Relaxed structures from a DFT study of the perfect 60° dislocation in GaP (F-43m)

They can include metastable forms and reference structures, such as a clean host or a free molecule. Learned potentials proposed many of the starting structures, and made any amorphous part.

A clean dipole's atoms and cell (144 Ga and 144 P atoms), relaxed in r2SCAN:
288
Lattice="18.2473 -18.8558 -0.8973 21.9497 18.8558 0.6378 0 0 7.7104" pbc="T T T"
P 19.216 -17.686 0.024
P 17.241 -1.961 0.024
Ga 19.407 -1.158 0.017
P 25.804 1.244 0.003
Ga 28.141 1.543 0.001
P 21.935 -14.534 0.126
Ga 17.499 -13.716 0.132
Ga 17.496 -4.305 0.137
P 23.783 -1.988 0.073
Ga 25.891 -1.092 0.133
P 15.259 -14.499 0.166
P 17.611 -11.362 0.191
P 24.373 -11.435 0.243
Ga 19.851 -10.589 0.183
P 19.853 -8.231 0.19
Ga 22.094 -7.474 0.21
Ga 15.407 -7.439 0.226
P 15.311 -5.103 0.19
P 21.993 -5.113 0.156
Ga 24.219 -4.319 0.192
P 10.492 -2.143 0.246
P 11.015 -11.274 0.35
Ga 13.22 -10.519 0.273
P 13.195 -8.185 0.317
P 26.686 -8.246 0.316
P 28.976 -4.876 0.327
Ga 26.665 -10.697 0.37
Ga 8.792 -7.524 0.445
Ga 28.929 -7.356 0.388
Ga 10.932 -4.43 0.412
P 8.77 -5.217 0.517
Ga 31.343 -4.179 0.478
P 31.733 -1.804 0.53
Ga 4.528 -4.328 0.632
Ga 34.073 -1.112 0.588
P 4.786 -2.004 0.708
Ga 6.987 -1.163 0.672
P 34.61 1.221 0.708
Ga 36.867 2.013 0.694
Ga 30.431 2.36 0.742
P 7.702 1.02 0.825
Ga 3.25 1.982 0.911
Ga 32.937 5.267 0.901
P 30.724 4.623 0.999
Ga 6.033 5.022 1.085
Ga 28.546 8.315 1.114
Ga 26.559 5.007 1.229
P 26.423 7.384 1.248
P 28.532 10.627 1.181
Ga 24.205 11.347 1.306
P 24.278 13.704 1.348
P 12.938 7.375 1.405
Ga 15.198 8.212 1.448
Ga 21.992 8.242 1.416
P 15.219 10.61 1.4
P 21.975 10.594 1.389
Ga 17.491 11.374 1.422
P 17.61 13.746 1.432
Ga 19.883 14.525 1.428
P 10.72 3.917 1.453
P 24.342 4.339 1.521
Ga 12.972 4.932 1.509
P 19.77 7.468 1.468
P 20.182 16.88 1.489
Ga 22.44 17.691 1.468
P 17.672 4.332 1.587
Ga 19.888 5.112 1.566
P 15.817 1.181 1.782
P 22.481 1.189 1.846
Ga 11.11 1.412 1.846
Ga 17.995 1.983 1.77
P 13.858 -1.99 1.876
Ga 16.042 -1.169 1.887
Ga 24.659 2.028 1.877
Ga 18.184 -16.857 1.955
P 20.519 -1.973 1.964
Ga 22.683 -1.16 1.98
P 18.568 -14.513 2.051
Ga 14.234 -13.659 2.108
Ga 20.843 -13.724 2.052
P 20.97 -11.361 2.11
Ga 16.525 -10.569 2.129
P 16.515 -8.225 2.144
P 23.264 -8.229 2.149
Ga 18.73 -7.449 2.118
P 18.623 -5.097 2.074
P 25.475 -5.015 2.148
Ga 14.194 -4.303 2.105
Ga 20.833 -4.323 2.069
P 27.158 -1.72 2.094
P 28.631 -0.09 2.059
P 14.302 -11.321 2.181
Ga 23.247 -10.615 2.155
Ga 25.527 -7.438 2.219
Ga 27.743 -4.127 2.216
Ga 9.956 -0.862 2.189
P 30.062 -8.207 2.34
Ga 12.095 -7.434 2.273
P 12.03 -5.102 2.327
P 9.903 -8.22 2.361
P 32.445 -5.031 2.415
P 5.553 -5.133 2.546
Ga 7.757 -4.38 2.461
Ga 34.764 -4.3 2.463
P 35.107 -1.943 2.515
Ga 37.392 -1.153 2.524
Ga 30.875 -0.757 2.456
P 7.906 -2.064 2.58
P 37.873 1.183 2.614
Ga 33.692 2.152 2.65
Ga 3.793 -1.159 2.668
P 31.441 1.498 2.652
Ga 6.67 1.826 2.738
P 4.304 1.156 2.815
P 33.969 4.455 2.805
Ga 31.864 8.317 2.937
P 7.134 4.18 3.037
Ga 29.614 5.304 2.958
P 29.645 7.614 3.023
P 27.621 4.142 3.139
Ga 27.463 11.395 3.127
P 9.547 7.293 3.228
Ga 25.324 8.185 3.195
P 25.285 10.546 3.22
Ga 9.534 4.811 3.284
P 23.103 7.461 3.343
Ga 11.787 8.196 3.303
P 18.628 10.609 3.35
Ga 14.092 11.424 3.316
Ga 20.873 11.379 3.323
P 20.977 13.737 3.343
Ga 23.224 14.513 3.295
Ga 23.221 5.115 3.44
P 16.39 7.484 3.391
Ga 18.634 8.248 3.389
P 23.499 16.868 3.368
P 14.275 4.314 3.47
P 21.027 4.323 3.512
Ga 16.502 5.123 3.489
P 12.569 1.136 3.748
P 19.133 1.19 3.733
Ga 14.693 1.989 3.689
Ga 21.323 1.982 3.735
P 17.186 -1.96 3.849
P 19.217 -17.683 3.864
P 23.79 -1.989 3.932
Ga 12.931 -1.176 3.879
Ga 19.368 -1.163 3.853
P 25.807 1.245 3.858
Ga 28.143 1.543 3.855
P 15.257 -14.496 4.023
P 21.931 -14.527 3.972
Ga 17.5 -13.716 3.99
P 17.612 -11.363 4.049
Ga 19.852 -10.591 4.042
P 19.854 -8.234 4.048
P 15.303 -5.1 4.032
P 21.995 -5.116 4.014
Ga 17.487 -4.3 3.99
Ga 24.221 -4.32 4.048
Ga 25.895 -1.091 3.991
P 24.369 -11.42 4.092
Ga 13.225 -10.536 4.128
Ga 22.095 -7.478 4.068
Ga 15.406 -7.438 4.072
P 10.785 -1.886 4.137
P 11.017 -11.28 4.202
Ga 26.666 -10.702 4.228
P 13.203 -8.208 4.173
P 26.687 -8.248 4.172
Ga 28.929 -7.358 4.244
P 28.976 -4.877 4.182
Ga 10.919 -4.23 4.237
Ga 8.813 -7.476 4.312
Ga 31.342 -4.179 4.334
Ga 6.703 -1.223 4.299
P 8.806 -5.155 4.361
P 31.731 -1.804 4.387
Ga 34.071 -1.111 4.447
Ga 4.5 -4.411 4.506
P 34.609 1.222 4.566
Ga 36.867 2.016 4.554
Ga 30.432 2.358 4.596
P 4.64 -2.089 4.655
P 7.49 0.847 4.747
Ga 3.246 1.99 4.738
Ga 32.938 5.262 4.753
P 30.725 4.619 4.853
Ga 6.018 5.045 4.938
Ga 28.554 8.336 4.973
P 28.551 10.655 5.035
Ga 26.562 5.015 5.085
P 26.43 7.396 5.103
P 21.963 10.584 5.247
Ga 24.19 11.326 5.167
P 24.248 13.677 5.217
P 10.755 4.021 5.297
P 12.951 7.404 5.261
P 19.765 7.465 5.324
Ga 15.208 8.226 5.304
Ga 21.986 8.235 5.274
P 15.225 10.619 5.255
Ga 17.497 11.379 5.276
P 17.615 13.749 5.285
Ga 19.888 14.528 5.278
P 20.193 16.881 5.332
Ga 22.455 17.694 5.305
Ga 9.598 -0.188 5.43
P 17.67 4.335 5.444
P 24.345 4.343 5.376
Ga 13.004 4.98 5.36
Ga 19.886 5.111 5.424
Ga 11.24 1.629 5.643
Ga 17.992 1.989 5.64
P 15.815 1.183 5.655
P 22.481 1.19 5.697
Ga 24.66 2.031 5.73
Ga 18.2 -16.862 5.811
P 13.996 -2.016 5.801
P 20.502 -1.97 5.806
Ga 16.132 -1.157 5.798
Ga 22.672 -1.16 5.827
P 18.572 -14.517 5.907
Ga 20.848 -13.733 5.91
P 18.621 -5.095 5.924
Ga 20.831 -4.319 5.922
P 28.631 -0.089 5.916
Ga 14.233 -13.658 5.966
P 20.972 -11.367 5.968
P 14.302 -11.32 6.042
Ga 16.522 -10.563 5.983
Ga 23.249 -10.622 6.016
P 16.51 -8.218 5.999
P 23.265 -8.233 6.008
Ga 18.727 -7.447 5.971
P 25.475 -5.015 6.004
Ga 14.203 -4.338 5.97
P 27.16 -1.721 5.95
Ga 12.095 -7.426 6.106
Ga 25.528 -7.438 6.074
P 12.013 -5.094 6.13
Ga 27.743 -4.128 6.072
P 9.907 -8.231 6.211
P 30.061 -8.207 6.197
P 32.447 -5.03 6.27
Ga 7.871 -4.272 6.311
Ga 34.767 -4.299 6.317
Ga 30.874 -0.757 6.312
P 5.639 -5.063 6.41
P 35.116 -1.943 6.368
Ga 37.407 -1.155 6.375
P 37.884 1.182 6.468
P 31.439 1.499 6.509
Ga 33.689 2.154 6.506
Ga 3.709 -1.135 6.582
P 4.238 1.169 6.66
Ga 6.57 1.827 6.721
P 33.967 4.458 6.662
P 8.59 -1.964 6.773
Ga 29.614 5.299 6.811
Ga 31.866 8.309 6.787
P 7.117 4.186 6.858
P 29.646 7.608 6.875
P 27.62 4.138 6.993
Ga 27.502 11.442 6.986
P 9.545 7.285 7.089
Ga 25.338 8.206 7.051
P 25.315 10.575 7.074
Ga 9.524 4.791 7.161
P 16.378 7.465 7.247
P 23.115 7.474 7.197
Ga 11.783 8.194 7.164
Ga 18.624 8.236 7.246
P 18.62 10.6 7.206
Ga 14.092 11.425 7.172
Ga 20.863 11.372 7.181
P 20.961 13.73 7.201
Ga 23.201 14.511 7.158
P 23.447 16.867 7.234
P 14.248 4.274 7.328
Ga 16.482 5.097 7.348
Ga 23.23 5.126 7.295
P 21.036 4.331 7.366
Ga 12.697 -1.236 7.575
P 12.454 1.083 7.608
P 19.153 1.193 7.587
Ga 14.621 1.932 7.556
Ga 21.337 1.99 7.59

A clean dipole's atoms and cell (144 Ga and 144 P atoms), relaxed in r2SCAN:
288
Lattice="18.2352 -18.9805 -0.829 21.7957 18.9805 0.6713 0 0 7.7104" pbc="T T T"
P 23.875 -0.41 -0.053
P 17.253 -0.419 -0.027
Ga 17.648 -2.767 0.144
P 19.868 -16.214 0.211
Ga 22.161 -15.42 0.218
P 15.494 -3.601 0.216
P 22.138 -3.561 0.153
Ga 24.355 -2.755 0.166
Ga 15.516 -15.427 0.254
P 15.663 -13.068 0.318
P 22.312 -13.042 0.279
Ga 17.877 -12.25 0.284
Ga 24.585 -12.281 0.328
P 17.916 -9.886 0.303
P 24.635 -9.88 0.328
Ga 20.133 -9.087 0.286
P 20.078 -6.719 0.251
P 26.895 -6.65 0.344
Ga 15.646 -5.955 0.294
Ga 22.297 -5.93 0.254
P 29.184 -3.295 0.343
Ga 11.189 -3.03 0.254
Ga 13.54 -9.148 0.394
Ga 26.889 -9.075 0.402
P 13.49 -6.825 0.407
Ga 29.15 -5.76 0.42
P 11.332 -9.893 0.482
Ga 9.111 -6.113 0.569
Ga 31.641 -2.634 0.641
P 6.889 -6.777 0.661
P 9.079 -3.818 0.668
Ga 4.97 -2.751 0.795
P 38.917 -0.423 0.808
Ga 34.578 0.427 0.838
P 5.436 -0.418 0.911
P 32.265 -0.311 0.875
Ga 7.739 0.281 1.012
Ga 1.173 0.42 0.95
P 35.084 2.76 0.979
P 8.457 2.624 1.116
Ga 30.928 3.815 1.132
Ga 33.141 6.774 1.098
P 30.916 6.111 1.186
P 28.77 3.008 1.281
P 10.878 5.773 1.342
Ga 28.688 9.891 1.277
Ga 10.88 3.315 1.401
Ga 13.128 6.656 1.42
Ga 26.519 6.816 1.353
P 13.136 9.084 1.358
P 26.481 9.139 1.365
Ga 15.393 9.878 1.436
Ga 22.104 9.89 1.449
P 15.456 12.272 1.435
Ga 24.372 13.071 1.434
Ga 24.487 3.608 1.526
P 17.708 5.919 1.507
P 24.358 5.957 1.46
Ga 19.927 6.718 1.505
P 19.886 9.084 1.47
P 22.156 12.25 1.471
Ga 17.73 13.038 1.482
P 17.923 15.407 1.537
P 24.536 15.425 1.5
Ga 20.213 16.215 1.544
P 15.641 2.735 1.587
P 22.339 2.758 1.615
Ga 17.859 3.549 1.603
Ga 16.013 0.382 1.83
Ga 22.734 0.414 1.843
P 13.826 -0.477 1.89
P 20.573 -0.416 1.875
P 27.183 -0.336 1.871
Ga 18.799 -15.408 2.145
P 18.784 -3.571 2.084
P 25.591 -3.51 2.137
Ga 14.351 -2.807 2.113
Ga 20.972 -2.768 2.058
Ga 29.093 0.875 2.132
P 16.551 -16.237 2.17
P 18.963 -13.042 2.205
Ga 21.205 -12.245 2.205
P 21.253 -9.871 2.217
Ga 16.822 -9.096 2.238
Ga 23.495 -9.088 2.242
P 16.761 -6.74 2.217
P 23.46 -6.704 2.198
Ga 18.952 -5.933 2.175
Ga 25.699 -5.896 2.245
Ga 27.847 -2.655 2.197
Ga 14.614 -12.265 2.262
P 14.637 -9.932 2.295
Ga 12.359 -6.017 2.312
P 12.233 -3.676 2.256
P 28.013 -9.915 2.355
Ga 10.231 -9.149 2.429
P 30.285 -6.617 2.38
P 10.193 -6.841 2.481
Ga 32.575 -5.886 2.527
Ga 5.855 -5.945 2.608
P 32.733 -3.497 2.576
Ga 8.171 -2.838 2.625
Ga 35.083 -2.753 2.64
P 5.967 -3.61 2.686
P 8.904 -0.637 2.735
Ga 37.88 0.401 2.741
P 35.59 -0.416 2.754
Ga 31.383 0.695 2.846
P 2.192 -0.399 2.876
Ga 4.491 0.408 2.887
Ga 34.124 3.645 2.926
P 5.009 2.752 2.977
P 31.921 2.966 3.03
Ga 7.367 3.48 3.042
P 34.197 5.973 3.006
P 7.461 5.88 3.1
Ga 29.825 6.844 3.135
Ga 27.673 3.768 3.228
Ga 9.743 6.633 3.233
P 29.793 9.152 3.185
P 27.629 6.079 3.265
Ga 12.01 9.927 3.261
Ga 25.398 9.925 3.306
P 25.437 12.265 3.344
P 12.182 2.569 3.396
P 14.31 5.883 3.373
P 21.057 5.929 3.438
Ga 16.55 6.698 3.418
Ga 23.248 6.747 3.39
P 16.526 9.081 3.373
P 23.204 9.1 3.37
Ga 18.768 9.871 3.396
P 18.831 12.242 3.408
Ga 21.074 13.045 3.407
Ga 23.512 16.243 3.442
P 25.594 2.809 3.46
Ga 14.411 3.489 3.47
Ga 21.211 3.569 3.526
P 21.264 15.407 3.464
P 19.024 2.755 3.556
P 17.221 -0.416 3.782
P 23.879 -0.41 3.808
Ga 19.397 0.402 3.753
Ga 26.008 0.485 3.756
Ga 12.737 0.229 3.867
P 15.478 -3.593 4.049
P 22.141 -3.561 4.013
Ga 17.635 -2.763 3.984
Ga 24.358 -2.755 4.024
P 19.862 -16.212 4.065
Ga 15.517 -15.428 4.114
Ga 22.153 -15.409 4.072
P 22.309 -13.035 4.133
Ga 17.878 -12.252 4.141
Ga 20.134 -9.089 4.144
P 20.08 -6.721 4.111
Ga 15.642 -5.95 4.138
Ga 22.299 -5.932 4.112
P 15.664 -13.07 4.181
Ga 24.582 -12.273 4.185
P 17.917 -9.888 4.162
P 24.633 -9.875 4.182
Ga 13.539 -9.146 4.217
P 13.486 -6.821 4.203
P 26.895 -6.649 4.199
P 29.185 -3.294 4.198
P 11.333 -9.895 4.335
Ga 26.889 -9.074 4.259
Ga 29.15 -5.759 4.275
Ga 11.229 -3.033 4.278
Ga 9.094 -6.107 4.431
P 6.878 -6.782 4.518
P 9.079 -3.816 4.516
Ga 31.642 -2.634 4.496
Ga 4.983 -2.74 4.625
P 10.811 -0.784 4.677
P 38.902 -0.422 4.66
P 32.268 -0.311 4.731
Ga 7.976 0.252 4.683
Ga 34.582 0.426 4.694
P 5.557 -0.433 4.782
Ga 1.148 0.423 4.803
P 35.085 2.76 4.835
P 8.503 2.622 4.973
Ga 30.928 3.816 4.987
P 30.916 6.111 5.04
Ga 33.141 6.773 4.951
P 28.77 3.009 5.136
Ga 28.684 9.887 5.132
Ga 10.893 3.332 5.22
P 10.886 5.783 5.192
Ga 26.517 6.813 5.208
P 13.138 9.088 5.212
P 26.478 9.136 5.219
P 24.355 5.955 5.315
Ga 13.132 6.663 5.271
P 19.888 9.087 5.325
Ga 15.395 9.88 5.29
Ga 22.106 9.893 5.303
P 15.456 12.272 5.291
P 22.16 12.252 5.324
Ga 17.729 13.038 5.337
Ga 24.378 13.073 5.284
P 24.548 15.427 5.349
P 15.652 2.736 5.441
Ga 24.484 3.605 5.38
P 17.712 5.927 5.361
Ga 19.93 6.722 5.359
P 17.92 15.407 5.393
Ga 20.208 16.215 5.401
P 22.336 2.756 5.469
Ga 17.862 3.56 5.457
P 20.545 -0.415 5.723
P 27.187 -0.336 5.727
Ga 16.14 0.397 5.718
Ga 22.716 0.41 5.693
P 14.014 -0.467 5.792
P 18.77 -3.567 5.933
Ga 20.96 -2.765 5.91
P 16.553 -16.242 6.028
Ga 18.8 -15.41 6.003
Ga 18.944 -5.93 6.028
P 25.593 -3.51 5.994
Ga 14.391 -2.816 5.988
Ga 29.095 0.877 5.986
P 18.964 -13.043 6.062
Ga 14.608 -12.245 6.117
Ga 21.206 -12.247 6.063
P 14.621 -9.904 6.149
P 21.255 -9.873 6.074
Ga 16.816 -9.091 6.091
Ga 23.496 -9.088 6.1
P 16.75 -6.734 6.069
P 23.462 -6.705 6.055
Ga 25.7 -5.896 6.101
P 12.351 -3.864 6.124
Ga 27.849 -2.655 6.053
P 28.013 -9.919 6.21
P 30.284 -6.618 6.235
Ga 12.415 -6.154 6.171
Ga 10.225 -9.157 6.282
P 10.202 -6.852 6.328
Ga 32.574 -5.887 6.382
P 32.732 -3.498 6.432
Ga 5.835 -5.971 6.466
P 5.899 -3.637 6.545
Ga 8.105 -2.981 6.482
Ga 35.082 -2.753 6.496
P 35.591 -0.417 6.612
Ga 37.882 0.398 6.603
P 2.186 -0.398 6.711
Ga 4.479 0.415 6.685
Ga 31.384 0.696 6.7
P 8.611 -0.674 6.766
P 5.007 2.754 6.82
Ga 34.125 3.648 6.781
P 10.809 -0.9 6.918
P 31.922 2.968 6.885
Ga 7.363 3.47 6.885
P 7.461 5.875 6.946
P 34.197 5.977 6.861
Ga 29.823 6.84 6.99
P 29.789 9.147 7.04
Ga 27.671 3.767 7.084
P 27.627 6.077 7.12
Ga 9.742 6.625 7.086
Ga 12.01 9.925 7.117
P 14.315 5.897 7.228
Ga 23.247 6.744 7.245
P 16.529 9.086 7.229
P 23.199 9.096 7.226
Ga 25.393 9.916 7.161
P 25.42 12.254 7.201
P 12.182 2.651 7.251
P 25.593 2.808 7.315
Ga 14.437 3.512 7.327
P 21.056 5.929 7.293
Ga 16.556 6.705 7.274
Ga 18.771 9.874 7.252
P 18.833 12.243 7.263
Ga 21.077 13.046 7.26
P 21.269 15.408 7.317
Ga 23.52 16.243 7.291
P 19.025 2.755 7.412
Ga 21.211 3.569 7.382
Ga 12.708 0.353 7.602
Ga 19.418 0.406 7.637
Ga 26.005 0.484 7.607

A clean dipole's atoms and cell (144 Ga and 144 P atoms), relaxed in r2SCAN:
288
Lattice="18.2343 -18.9806 -0.8297 21.7962 18.9806 0.6735 0 0 7.7104" pbc="T T T"
P 17.227 -0.422 -0.068
P 23.885 -0.416 -0.042
Ga 12.743 0.223 0.017
Ga 17.641 -2.77 0.134
P 19.867 -16.218 0.213
Ga 22.158 -15.416 0.221
P 15.484 -3.599 0.199
P 22.147 -3.568 0.162
Ga 24.364 -2.762 0.173
Ga 15.523 -15.435 0.262
P 15.67 -13.076 0.33
P 22.314 -13.041 0.282
Ga 17.884 -12.258 0.29
Ga 24.587 -12.279 0.334
P 17.923 -9.894 0.311
P 24.639 -9.881 0.331
Ga 20.14 -9.096 0.293
P 20.086 -6.727 0.26
P 26.901 -6.655 0.348
Ga 15.648 -5.956 0.287
Ga 22.305 -5.938 0.261
P 29.191 -3.301 0.347
Ga 13.545 -9.152 0.366
Ga 26.895 -9.081 0.408
P 13.492 -6.828 0.352
Ga 29.156 -5.766 0.424
Ga 11.236 -3.039 0.428
P 11.339 -9.901 0.483
Ga 9.1 -6.113 0.579
Ga 31.648 -2.64 0.646
P 6.884 -6.789 0.667
P 9.085 -3.823 0.665
Ga 4.989 -2.747 0.773
P 10.817 -0.79 0.827
P 38.908 -0.428 0.81
Ga 7.984 0.246 0.831
Ga 34.588 0.42 0.845
P 5.564 -0.439 0.93
P 32.274 -0.317 0.881
Ga 1.154 0.417 0.952
P 35.091 2.754 0.986
P 8.509 2.615 1.122
Ga 30.934 3.81 1.137
Ga 33.147 6.767 1.102
P 30.922 6.105 1.191
P 28.776 3.003 1.286
P 10.893 5.776 1.341
Ga 28.691 9.88 1.282
Ga 10.9 3.326 1.369
Ga 13.138 6.657 1.421
Ga 26.523 6.807 1.358
P 13.145 9.082 1.362
P 26.484 9.13 1.37
Ga 15.402 9.873 1.44
P 15.463 12.266 1.441
Ga 24.385 13.067 1.435
Ga 24.491 3.599 1.53
P 17.718 5.92 1.511
P 24.362 5.948 1.465
Ga 19.937 6.716 1.509
P 19.895 9.081 1.475
Ga 22.113 9.886 1.454
P 22.167 12.246 1.475
Ga 17.736 13.032 1.487
P 17.927 15.4 1.543
P 24.555 15.421 1.5
P 15.658 2.729 1.591
P 22.342 2.75 1.619
Ga 17.868 3.553 1.607
Ga 20.215 16.208 1.551
Ga 22.723 0.404 1.842
P 14.02 -0.474 1.942
P 20.552 -0.421 1.873
P 27.193 -0.343 1.877
Ga 16.146 0.391 1.867
P 18.776 -3.574 2.082
P 25.599 -3.517 2.143
Ga 14.397 -2.823 2.138
Ga 20.966 -2.772 2.059
Ga 29.102 0.87 2.136
P 16.559 -16.248 2.176
Ga 18.806 -15.416 2.151
P 18.97 -13.05 2.21
Ga 21.212 -12.253 2.212
P 21.261 -9.879 2.223
Ga 16.822 -9.098 2.24
Ga 23.502 -9.094 2.249
P 16.756 -6.741 2.218
P 23.468 -6.711 2.204
Ga 18.95 -5.936 2.177
Ga 25.706 -5.902 2.25
Ga 27.855 -2.661 2.203
Ga 14.614 -12.251 2.265
P 14.627 -9.91 2.298
Ga 12.421 -6.16 2.32
P 12.357 -3.871 2.274
P 28.019 -9.926 2.359
Ga 10.231 -9.163 2.431
P 30.29 -6.624 2.385
P 10.209 -6.859 2.476
Ga 32.58 -5.893 2.532
Ga 5.841 -5.978 2.615
P 32.738 -3.504 2.582
Ga 8.111 -2.988 2.631
Ga 35.088 -2.76 2.646
P 5.905 -3.644 2.693
P 35.597 -0.424 2.762
Ga 4.485 0.409 2.834
Ga 37.888 0.392 2.753
P 8.617 -0.681 2.915
P 2.192 -0.405 2.86
Ga 31.39 0.69 2.85
Ga 34.131 3.642 2.932
P 5.013 2.747 2.969
P 31.928 2.962 3.035
Ga 7.37 3.464 3.034
P 34.203 5.971 3.012
P 10.815 -0.906 3.068
P 7.467 5.869 3.096
Ga 29.829 6.834 3.14
Ga 27.678 3.761 3.234
Ga 9.749 6.619 3.236
P 29.795 9.14 3.191
P 27.633 6.071 3.27
Ga 12.016 9.919 3.267
Ga 25.4 9.91 3.312
P 12.189 2.644 3.401
P 14.322 5.891 3.377
P 21.062 5.922 3.443
Ga 16.562 6.699 3.424
Ga 23.253 6.738 3.396
P 16.536 9.08 3.379
P 23.206 9.09 3.376
Ga 18.778 9.867 3.402
P 18.84 12.237 3.413
P 25.427 12.248 3.352
Ga 21.083 13.04 3.411
Ga 23.526 16.236 3.441
P 25.599 2.801 3.465
Ga 14.443 3.506 3.476
Ga 21.218 3.563 3.532
P 21.276 15.402 3.467
P 19.032 2.749 3.562
P 17.259 -0.425 3.833
P 23.881 -0.416 3.807
Ga 12.715 0.346 3.751
Ga 19.424 0.4 3.786
Ga 26.011 0.477 3.757
P 22.144 -3.567 4.013
Ga 17.654 -2.773 4.003
Ga 24.361 -2.761 4.026
P 19.873 -16.22 4.069
Ga 15.521 -15.433 4.113
Ga 22.166 -15.426 4.077
P 22.318 -13.049 4.138
Ga 17.883 -12.256 4.143
Ga 20.139 -9.093 4.145
P 20.084 -6.725 4.111
Ga 22.303 -5.937 4.114
P 15.5 -3.607 4.075
Ga 11.195 -3.036 4.114
P 15.669 -13.075 4.177
Ga 24.591 -12.288 4.187
P 17.922 -9.892 4.162
P 24.641 -9.887 4.187
P 26.901 -6.656 4.204
Ga 15.652 -5.962 4.153
P 29.19 -3.301 4.203
P 11.338 -9.899 4.341
Ga 13.546 -9.154 4.253
Ga 26.895 -9.082 4.262
P 13.496 -6.831 4.266
Ga 29.155 -5.766 4.28
Ga 9.117 -6.12 4.428
P 6.895 -6.783 4.519
P 9.085 -3.824 4.528
Ga 31.647 -2.64 4.501
Ga 4.976 -2.758 4.654
P 38.923 -0.43 4.668
P 32.271 -0.317 4.736
Ga 34.584 0.42 4.699
P 5.442 -0.424 4.77
Ga 1.18 0.414 4.809
P 35.09 2.754 4.84
Ga 7.745 0.275 4.872
P 8.464 2.617 4.976
Ga 30.934 3.809 4.992
P 30.922 6.105 5.047
Ga 33.147 6.768 4.959
P 28.776 3.001 5.141
Ga 28.694 9.884 5.138
P 10.884 5.766 5.202
Ga 26.525 6.809 5.214
P 13.143 9.077 5.218
P 26.487 9.133 5.225
Ga 10.887 3.309 5.261
P 24.364 5.951 5.321
Ga 13.134 6.65 5.28
P 19.893 9.077 5.331
Ga 15.4 9.872 5.296
Ga 22.11 9.884 5.31
P 22.162 12.243 5.332
P 15.463 12.265 5.296
Ga 17.736 13.032 5.342
Ga 24.379 13.065 5.295
P 15.647 2.729 5.447
Ga 24.493 3.602 5.386
P 17.715 5.912 5.367
Ga 19.933 6.712 5.365
P 17.93 15.4 5.398
P 24.543 15.419 5.361
Ga 20.219 16.209 5.405
P 22.345 2.752 5.475
Ga 17.866 3.543 5.463
P 20.579 -0.423 5.735
P 27.189 -0.343 5.731
Ga 16.019 0.376 5.69
Ga 22.741 0.407 5.703
P 13.832 -0.483 5.75
P 18.79 -3.578 5.943
Ga 20.978 -2.774 5.918
P 16.556 -16.244 6.029
Ga 18.804 -15.415 6.004
Ga 18.958 -5.94 6.035
P 25.597 -3.517 5.997
Ga 14.357 -2.814 5.973
Ga 29.099 0.869 5.992
P 18.968 -13.048 6.063
Ga 14.62 -12.272 6.121
Ga 21.211 -12.251 6.064
P 21.259 -9.878 6.076
Ga 16.828 -9.103 6.097
Ga 23.501 -9.094 6.101
P 16.767 -6.746 6.076
P 23.466 -6.71 6.058
Ga 25.705 -5.903 6.104
P 12.239 -3.683 6.116
Ga 27.853 -2.661 6.057
P 14.643 -9.938 6.154
P 28.019 -9.921 6.214
P 30.29 -6.623 6.239
Ga 12.365 -6.023 6.171
Ga 10.237 -9.155 6.287
P 10.199 -6.847 6.34
Ga 32.581 -5.892 6.387
P 32.739 -3.504 6.436
Ga 5.861 -5.951 6.467
P 5.973 -3.616 6.545
Ga 8.177 -2.844 6.485
Ga 35.089 -2.759 6.5
P 8.91 -0.643 6.593
P 35.596 -0.423 6.614
Ga 37.886 0.395 6.601
P 2.198 -0.405 6.735
Ga 4.497 0.401 6.746
Ga 31.389 0.688 6.707
P 5.016 2.745 6.836
Ga 34.13 3.638 6.787
P 31.927 2.96 6.89
Ga 7.374 3.474 6.902
P 34.203 5.967 6.866
P 7.468 5.874 6.96
Ga 29.831 6.838 6.995
P 29.799 9.146 7.046
Ga 27.679 3.762 7.089
P 27.635 6.072 7.126
Ga 9.749 6.626 7.093
Ga 12.017 9.921 7.122
P 14.316 5.877 7.234
P 16.533 9.075 7.234
P 23.21 9.094 7.231
Ga 25.405 9.918 7.166
P 25.443 12.259 7.205
P 12.189 2.563 7.256
P 25.601 2.802 7.32
Ga 14.417 3.483 7.33
P 21.063 5.923 7.298
Ga 16.557 6.691 7.278
Ga 23.255 6.74 7.25
Ga 18.775 9.865 7.257
P 18.838 12.235 7.269
Ga 21.08 13.038 7.267
P 21.271 15.4 7.325
Ga 23.519 16.237 7.304
P 19.03 2.749 7.416
Ga 21.217 3.562 7.386
Ga 19.404 0.396 7.613
Ga 26.015 0.478 7.616
